Relaxed structures from a DFT study of N in place of O at the 180° domain wall on (100) in polar orthorhombic (Pca21) Hf0.5Zr0.5O2

They can include metastable forms and reference structures, such as a clean host or a free molecule. Learned potentials proposed many of the starting structures, and made any amorphous part.

The defect with the wall at one place (Hf32NO127Zr32, charge -1), relaxed in r2SCAN+rVV10:
192
Lattice="5.0629 5.039 0 -5.0629 5.039 0 -0.0854 -0.0874 41.9046" pbc="T T T"
Hf -4.948 4.939 0.153
Hf 0.115 4.939 0.153
O -2.817 5.785 0.583
O 2.246 5.785 0.582
O -1.225 3.43 1.251
O -1.225 8.469 1.251
O 1.291 3.599 1.359
O 1.291 8.638 1.359
O -0.466 0.803 1.916
O -0.466 5.842 1.916
Zr -2.414 4.909 2.439
Zr 2.649 4.909 2.439
Hf 0.073 2.573 2.77
Hf 0.073 7.612 2.77
O -3.098 6.659 3.221
O 1.965 6.659 3.221
O -1.165 3.947 3.848
O 3.898 3.947 3.848
O -3.717 3.933 3.986
O 1.346 3.933 3.986
O -0.591 1.571 4.505
O -0.591 6.61 4.505
Zr -2.45 2.562 5.055
Zr -2.45 7.601 5.055
Hf 0.081 4.902 5.394
Hf 0.081 9.94 5.394
O -3.14 5.877 5.869
O 1.923 5.877 5.869
O -1.179 3.532 6.449
O -1.179 8.571 6.449
O 1.337 3.537 6.612
O 1.337 8.576 6.612
O -0.605 0.865 7.124
O -0.605 5.904 7.124
Zr -2.457 4.91 7.685
Zr 2.606 4.91 7.685
Hf 0.071 2.567 8.018
Hf 0.071 7.606 8.018
O -3.153 6.631 8.498
O 1.909 6.631 8.497
O -1.186 3.936 9.067
O 3.877 3.936 9.067
O -3.733 3.934 9.235
O 1.33 3.933 9.235
O -0.616 1.564 9.743
O -0.616 6.603 9.743
Zr -2.466 2.561 10.313
Zr -2.466 7.599 10.313
Hf 0.064 4.905 10.645
Hf 0.065 9.944 10.645
O -3.162 5.879 11.121
O 1.901 5.879 11.121
O -1.193 3.535 11.688
O -1.193 8.574 11.688
O 1.323 3.538 11.857
O 1.323 8.577 11.857
O -0.624 0.869 12.364
O -0.623 5.909 12.365
Zr -2.473 4.91 12.942
Zr 2.591 4.91 12.942
Hf 0.058 2.565 13.272
Hf 0.059 7.605 13.274
O -3.167 6.631 13.742
O 1.896 6.631 13.743
O -1.199 3.935 14.311
O 3.864 3.936 14.311
O -3.747 3.933 14.48
O 1.317 3.932 14.478
O -0.628 1.562 14.987
O -0.628 6.601 14.987
Zr -2.478 2.56 15.57
Zr -2.478 7.6 15.569
Hf 0.054 4.904 15.9
Hf 0.054 9.948 15.905
O -3.168 5.876 16.362
O 1.894 5.874 16.363
O -1.202 3.533 16.936
O -1.205 8.573 16.936
O 1.31 3.533 17.098
O 1.312 8.575 17.096
O -0.625 0.869 17.619
O -0.628 5.905 17.611
Zr -2.481 4.905 18.194
Zr 2.575 4.904 18.2
Hf 0.056 2.572 18.538
Hf 0.05 7.604 18.522
O -3.16 6.633 18.984
O 1.896 6.64 18.974
O -1.216 3.932 19.564
O 3.858 3.936 19.559
O -3.764 3.944 19.709
O 1.315 3.929 19.715
O -0.614 6.616 20.24
O -0.615 1.565 20.257
Zr -2.489 2.569 20.801
Zr -2.475 7.605 20.812
Hf -5.012 4.901 21.152
Hf 0.042 4.928 21.211
O 1.97 5.829 21.573
O -3.162 5.854 21.583
O -1.226 3.49 22.187
O -1.229 8.614 22.193
O 1.296 3.491 22.317
O 1.298 8.543 22.301
O -0.527 0.814 22.963
N -0.529 5.837 22.99
Zr 2.545 4.922 23.403
Zr -2.446 4.964 23.396
Hf 0.054 2.587 23.742
Hf 0.09 7.599 23.724
O -2.956 6.792 24.134
O 2.217 6.782 24.121
O -1.317 3.809 24.9
O 3.737 3.803 24.88
O 1.199 4.147 24.903
O -3.841 4.169 24.929
O 0.138 1.715 25.632
O 0.242 6.78 25.657
Zr 2.329 2.588 26.009
Zr 2.348 7.625 26.013
Hf -0.152 4.933 26.327
Hf 4.91 4.896 26.33
O -2.111 5.838 26.763
O 2.919 5.812 26.778
O 1.109 3.51 27.45
O 1.12 8.546 27.476
O -1.404 3.56 27.576
O -1.405 8.586 27.572
O 0.485 0.831 28.127
O 0.466 5.858 28.148
Zr -2.69 4.911 28.611
Zr 2.369 4.911 28.609
Hf -0.15 2.573 28.947
Hf -0.148 7.613 28.953
O -2.015 6.647 29.451
O 3.051 6.645 29.45
O 1.11 3.936 30.047
O -3.949 3.943 30.054
O -1.406 3.941 30.2
O 3.657 3.942 30.199
O 0.52 1.578 30.731
O 0.524 6.619 30.735
Zr -2.675 2.562 31.237
Zr 2.385 2.561 31.235
Hf -0.138 4.901 31.575
Hf 4.925 4.901 31.576
O -1.985 5.878 32.092
O 3.078 5.878 32.093
O 1.12 3.538 32.661
O 1.12 8.576 32.664
O -1.397 3.53 32.82
O -1.397 8.569 32.82
O 0.54 0.862 33.351
O 0.539 5.9 33.352
Zr -2.664 4.913 33.864
Zr 2.398 4.913 33.863
Hf -0.131 2.572 34.203
Hf -0.131 7.611 34.202
O -1.975 6.635 34.718
O 3.089 6.635 34.718
O -3.936 3.934 35.282
O 1.127 3.933 35.281
O -1.388 3.946 35.437
O 3.674 3.946 35.437
O 0.545 1.573 35.979
O 0.545 6.612 35.979
Zr -2.659 2.563 36.489
Zr 2.404 2.563 36.489
Hf -0.123 4.901 36.831
Hf -0.123 9.939 36.831
O -1.974 5.871 37.337
O 3.089 5.871 37.337
O 1.135 3.544 37.907
O 1.135 8.582 37.907
O -1.386 3.516 38.035
O -1.386 8.555 38.035
O 0.514 0.837 38.628
O 0.514 5.876 38.628
Zr -2.632 4.903 39.11
Zr 2.431 4.903 39.11
Hf -0.149 2.572 39.447
Hf -0.148 7.611 39.448
O -2.104 6.706 39.919
O 2.959 6.706 39.919
O -3.851 3.853 40.533
O 1.212 3.853 40.533
O -1.307 4.065 40.633
O 3.756 4.065 40.633
O 0.193 1.662 41.27
O 0.193 6.701 41.27
Zr -2.641 2.524 41.731
Zr 2.422 2.524 41.731

The defect with the wall at one place (Hf32NO127Zr32, charge -1), relaxed in r2SCAN+rVV10:
192
Lattice="5.0629 5.039 0 -5.0629 5.039 0 -0.0854 -0.0874 41.9046" pbc="T T T"
Hf -4.953 4.937 0.154
Hf 0.11 4.937 0.154
O -2.825 5.784 0.584
O 2.239 5.784 0.584
O -1.229 3.428 1.251
O -1.229 8.467 1.251
O 1.287 3.596 1.36
O 1.287 8.635 1.36
O -0.472 0.8 1.918
O -0.472 5.839 1.918
Zr -2.418 4.906 2.44
Zr 2.645 4.906 2.44
Hf 0.07 2.57 2.771
Hf 0.07 7.609 2.77
O -3.101 6.655 3.222
O 1.962 6.656 3.221
O -1.168 3.943 3.848
O 3.895 3.943 3.848
O -3.72 3.929 3.985
O 1.343 3.929 3.986
O -0.592 1.567 4.506
O -0.592 6.606 4.506
Zr -2.452 2.558 5.055
Zr -2.452 7.597 5.055
Hf 0.08 4.897 5.394
Hf 0.08 9.936 5.393
O -3.139 5.872 5.869
O 1.924 5.872 5.868
O -1.178 3.527 6.449
O -1.178 8.565 6.449
O 1.338 3.533 6.611
O 1.338 8.571 6.611
O -0.603 0.86 7.125
O -0.603 5.899 7.125
Zr -2.455 4.905 7.684
Zr 2.608 4.905 7.684
Hf 0.073 2.562 8.018
Hf 0.073 7.601 8.017
O -3.149 6.626 8.497
O 1.914 6.626 8.496
O -1.183 3.931 9.066
O 3.88 3.931 9.066
O -3.73 3.927 9.233
O 1.333 3.927 9.234
O -0.611 1.559 9.744
O -0.611 6.598 9.744
Zr -2.461 2.554 10.312
Zr -2.461 7.593 10.312
Hf 0.07 4.899 10.644
Hf 0.07 9.937 10.644
O -3.154 5.872 11.12
O 1.909 5.872 11.12
O -1.186 3.528 11.687
O -1.186 8.567 11.687
O 1.33 3.532 11.857
O 1.33 8.571 11.856
O -0.615 0.862 12.364
O -0.615 5.901 12.364
Zr -2.464 4.902 12.941
Zr 2.6 4.902 12.94
Hf 0.068 2.558 13.271
Hf 0.068 7.598 13.272
O -3.158 6.623 13.74
O 1.905 6.623 13.742
O -1.188 3.928 14.309
O 3.874 3.929 14.309
O -3.736 3.924 14.479
O 1.327 3.923 14.479
O -0.617 1.555 14.986
O -0.618 6.593 14.985
Zr -2.466 2.552 15.569
Zr -2.466 7.592 15.568
Hf 0.066 4.896 15.899
Hf 0.066 9.94 15.903
O -3.159 5.87 16.362
O 1.904 5.867 16.363
O -1.189 3.523 16.935
O -1.191 8.565 16.932
O 1.324 3.528 17.102
O 1.327 8.569 17.098
O -0.616 0.862 17.613
O -0.622 5.899 17.602
Zr -2.466 4.896 18.194
Zr 2.591 4.895 18.201
Hf 0.069 2.561 18.538
Hf 0.062 7.594 18.518
O -3.159 6.614 18.989
O 1.9 6.625 18.979
O -1.2 3.924 19.566
O 3.874 3.925 19.553
O -3.748 3.931 19.718
O 1.336 3.908 19.726
O -0.625 1.548 20.239
O -0.618 6.592 20.213
Zr -2.48 2.557 20.805
Zr -2.457 7.585 20.817
Hf -5.007 4.898 21.149
Hf 0.053 4.918 21.205
O 1.95 5.841 21.596
O -3.197 5.874 21.608
O -1.201 3.463 22.192
O -1.207 8.601 22.181
O 1.317 8.553 22.326
O 1.322 3.498 22.356
O -0.601 0.842 22.919
N -0.613 5.88 22.906
Zr -2.42 4.946 23.396
Zr 2.572 4.905 23.418
Hf 0.065 7.585 23.733
Hf 0.047 2.566 23.766
O 1.965 6.672 24.23
O -3.168 6.654 24.264
O 3.834 3.91 24.828
O -1.219 3.897 24.861
O -3.755 3.963 24.978
O 1.291 3.969 24.953
O -0.536 1.6 25.606
O -0.51 6.677 25.639
Zr -2.507 2.558 26.024
Zr -2.493 7.591 26.019
Hf -4.987 4.869 26.343
Hf 0.062 4.888 26.354
O -2.853 5.736 26.769
O 2.163 5.734 26.761
O 1.2 3.323 27.518
O -1.318 3.646 27.521
O 1.201 8.364 27.538
O -1.319 8.703 27.517
O 0.198 0.719 28.242
O 0.17 5.751 28.259
Zr -2.715 4.895 28.639
Zr 2.337 4.895 28.633
Hf -0.152 2.556 28.96
Hf -0.159 7.602 28.966
O -2.129 6.695 29.405
O 2.941 6.685 29.4
O -3.95 3.969 30.085
O 1.113 3.966 30.079
O -1.405 3.922 30.201
O 3.657 3.925 30.2
O 0.475 1.608 30.761
O 0.478 6.648 30.76
Zr -2.692 2.566 31.241
Zr 2.369 2.567 31.243
Hf -0.151 4.902 31.579
Hf 4.913 4.902 31.58
O -2.013 5.87 32.076
O 3.048 5.869 32.077
O 1.108 3.538 32.674
O 1.11 8.575 32.675
O -1.407 3.534 32.823
O -1.408 8.573 32.823
O 0.521 0.859 33.359
O 0.52 5.898 33.358
Zr -2.677 4.914 33.866
Zr 2.385 4.915 33.867
Hf -0.142 2.575 34.206
Hf -0.141 7.614 34.206
O -1.99 6.639 34.715
O 3.074 6.639 34.715
O -3.945 3.937 35.287
O 1.118 3.937 35.287
O -1.398 3.948 35.439
O 3.664 3.948 35.439
O 0.533 1.576 35.983
O 0.533 6.615 35.982
Zr -2.668 2.564 36.491
Zr 2.395 2.564 36.491
Hf -0.131 4.901 36.833
Hf -0.131 9.94 36.833
O -1.984 5.871 37.337
O 3.079 5.871 37.337
O 1.127 3.543 37.91
O 1.127 8.582 37.91
O -1.394 3.516 38.036
O -1.394 8.555 38.036
O 0.505 0.836 38.63
O 0.504 5.875 38.63
Zr -2.639 4.903 39.112
Zr 2.424 4.903 39.111
Hf -0.156 2.572 39.449
Hf -0.156 7.611 39.45
O -2.114 6.706 39.919
O 2.949 6.706 39.919
O -3.857 3.852 40.536
O 1.206 3.852 40.535
O -1.314 4.065 40.633
O 3.749 4.065 40.633
O 0.182 1.661 41.271
O 0.182 6.699 41.271
Zr -2.645 2.522 41.733
Zr 2.417 2.523 41.733

The defect with the wall at one place (Hf32NO127Zr32, charge -1), relaxed in r2SCAN+rVV10:
192
Lattice="5.0629 5.039 0 -5.0629 5.039 0 -0.0854 -0.0874 41.9046" pbc="T T T"
Hf -4.95 4.939 0.154
Hf 0.113 4.939 0.154
O -2.82 5.787 0.583
O 2.243 5.787 0.583
O -1.224 3.432 1.252
O -1.224 8.471 1.252
O 1.293 3.599 1.36
O 1.293 8.638 1.36
O -0.466 0.804 1.918
O -0.466 5.843 1.918
Zr -2.413 4.91 2.439
Zr 2.65 4.91 2.439
Hf 0.076 2.574 2.771
Hf 0.076 7.613 2.771
O -3.095 6.66 3.222
O 1.968 6.66 3.222
O -1.161 3.948 3.849
O 3.902 3.949 3.849
O -3.713 3.934 3.986
O 1.35 3.934 3.986
O -0.586 1.572 4.507
O -0.586 6.611 4.507
Zr -2.445 2.564 5.055
Zr -2.445 7.603 5.055
Hf 0.087 4.903 5.393
Hf 0.087 9.942 5.393
O -3.133 5.878 5.869
O 1.93 5.878 5.869
O -1.171 3.532 6.449
O -1.171 8.571 6.449
O 1.345 3.538 6.611
O 1.345 8.577 6.611
O -0.597 0.866 7.124
O -0.597 5.905 7.124
Zr -2.448 4.911 7.684
Zr 2.615 4.911 7.685
Hf 0.08 2.568 8.018
Hf 0.08 7.607 8.017
O -3.144 6.632 8.497
O 1.919 6.632 8.497
O -1.176 3.938 9.066
O 3.887 3.938 9.066
O -3.723 3.934 9.233
O 1.34 3.934 9.234
O -0.605 1.565 9.743
O -0.605 6.604 9.743
Zr -2.455 2.561 10.313
Zr -2.455 7.6 10.313
Hf 0.076 4.906 10.644
Hf 0.076 9.944 10.644
O -3.15 5.88 11.12
O 1.913 5.88 11.12
O -1.18 3.535 11.687
O -1.18 8.575 11.686
O 1.335 3.539 11.856
O 1.335 8.578 11.856
O -0.611 0.87 12.363
O -0.611 5.909 12.363
Zr -2.459 4.91 12.941
Zr 2.604 4.91 12.941
Hf 0.072 2.566 13.27
Hf 0.073 7.605 13.272
O -3.155 6.631 13.741
O 1.909 6.63 13.742
O -1.184 3.936 14.309
O 3.879 3.937 14.309
O -3.731 3.933 14.48
O 1.332 3.931 14.479
O -0.615 1.562 14.983
O -0.615 6.599 14.983
Zr -2.462 2.56 15.57
Zr -2.463 7.6 15.568
Hf -4.994 4.91 15.902
Hf 0.069 4.904 15.898
O -3.158 5.88 16.363
O 1.905 5.877 16.364
O -1.185 3.531 16.934
O -1.188 8.574 16.93
O 1.327 3.537 17.104
O 1.331 8.579 17.099
O -0.616 0.872 17.61
O -0.622 5.909 17.598
Zr -2.463 4.906 18.195
Zr 2.593 4.904 18.202
Hf 0.071 2.568 18.538
Hf 0.064 7.603 18.515
O -3.162 6.619 18.992
O 1.897 6.631 18.982
O -1.197 3.933 19.565
O 3.876 3.933 19.55
O -3.746 3.937 19.722
O 1.34 3.913 19.731
O -0.634 1.553 20.231
O -0.625 6.597 20.203
Zr -2.479 2.566 20.807
Zr -2.45 7.59 20.821
Hf -5.009 4.908 21.147
Hf 0.053 4.925 21.2
O -3.213 5.892 21.613
O 1.941 5.858 21.603
O -1.197 3.474 22.189
O -1.206 8.614 22.178
O 1.32 8.566 22.339
O 1.326 3.514 22.37
O -0.619 0.864 22.902
N -0.636 5.908 22.877
Zr 2.574 4.919 23.421
Zr -2.417 4.963 23.396
Hf 0.06 7.591 23.736
Hf 0.046 2.572 23.767
O -3.195 6.64 24.288
O 1.931 6.656 24.259
O 3.844 3.935 24.823
O -1.207 3.924 24.853
O -3.747 3.951 25.016
O 1.304 3.961 24.987
O -0.618 1.578 25.555
O -0.609 6.639 25.585
Zr -2.491 2.58 26.037
Zr 2.579 2.57 26.032
Hf -5.006 4.894 26.363
Hf 0.046 4.906 26.376
O -3.139 5.861 26.885
O 1.915 5.857 26.875
O -1.225 3.566 27.475
O -1.224 8.608 27.468
O 1.291 3.51 27.578
O 1.291 8.553 27.594
O -0.529 0.824 28.232
O -0.529 5.86 28.241
Zr 2.562 4.93 28.644
Zr -2.503 4.928 28.653
Hf 0.066 2.594 28.979
Hf 0.063 7.635 28.982
O -2.879 6.785 29.392
O 2.184 6.782 29.391
O -1.318 3.821 30.144
O 3.744 3.824 30.142
O 1.2 4.154 30.148
O -3.863 4.154 30.153
O 0.178 1.721 30.874
O 0.179 6.761 30.875
Zr -2.717 2.582 31.266
Zr 2.346 2.585 31.266
Hf -0.154 4.916 31.591
Hf 4.908 4.917 31.593
O -2.126 5.824 32.023
O 2.936 5.823 32.025
O 1.115 3.508 32.705
O 1.115 8.546 32.707
O -1.402 3.553 32.822
O -1.402 8.591 32.822
O 0.478 0.828 33.386
O 0.477 5.866 33.386
Zr -2.689 4.909 33.87
Zr 2.374 4.909 33.871
Hf -0.149 2.574 34.209
Hf -0.149 7.613 34.209
O -2.014 6.648 34.695
O 3.05 6.648 34.695
O -3.949 3.939 35.299
O 1.114 3.938 35.299
O -1.402 3.944 35.44
O 3.661 3.944 35.44
O 0.519 1.581 35.989
O 0.519 6.619 35.989
Zr -2.674 2.563 36.492
Zr 2.389 2.563 36.492
Hf -0.134 4.899 36.836
Hf -0.134 9.938 36.835
O -1.992 5.867 37.331
O 3.071 5.867 37.331
O 1.127 3.541 37.914
O 1.127 8.579 37.914
O -1.395 3.515 38.036
O -1.395 8.554 38.036
O 0.501 0.833 38.633
O 0.501 5.872 38.633
Zr -2.64 4.902 39.112
Zr 2.423 4.903 39.112
Hf -0.155 2.572 39.45
Hf -0.155 7.611 39.45
O -2.114 6.706 39.918
O 2.949 6.706 39.917
O -3.855 3.852 40.537
O 1.208 3.852 40.537
O -1.312 4.065 40.634
O 3.751 4.065 40.634
O 0.181 1.662 41.272
O 0.181 6.701 41.272
Zr -2.64 2.525 41.733
Zr 2.423 2.525 41.733
